Relaxed surfaces of AuCrS2 (R-3m)

Miller indices refer to the conventional cell with roughly a = 3.5 Å, c = 21.5 Å. A slab's termination, or an adsorbate's site, needn't be the most stable one. Unless it was free, the lattice is the bulk crystal's, which may come from another functional.

A (01-12) slab (8 Au, 8 Cr and 16 S atoms), relaxed in r2SCAN:
32
Lattice="3.5386 0 0 0 14.7994 0 0 0 24.3848" pbc="T T F"
S 0 5.162 7.214
S 0 12.561 7.214
Cr 1.769 3.809 7.925
Cr 1.769 11.208 7.925
Au 0 7.322 8.009
Au 0 14.722 8.009
S 0 2.214 8.382
S 0 9.614 8.382
S 1.769 4.361 10.16
S 1.769 11.76 10.159
Au 1.769 6.602 10.63
Au 1.769 14.002 10.63
Cr 0 2.866 10.717
Cr 0 10.266 10.717
S 1.769 1.382 11.344
S 1.769 8.782 11.344
S 0 3.479 13.041
S 0 10.879 13.041
Cr 1.769 1.995 13.668
Cr 1.769 9.395 13.668
Au 0 5.659 13.755
Au 0 13.059 13.755
S 0 0.501 14.225
S 0 7.901 14.225
S 1.769 2.647 16.003
S 1.769 10.047 16.003
Au 1.769 4.939 16.375
Au 1.769 12.338 16.375
Cr 0 1.053 16.46
Cr 0 8.453 16.46
S 1.769 7.1 17.171
S 1.769 14.499 17.171
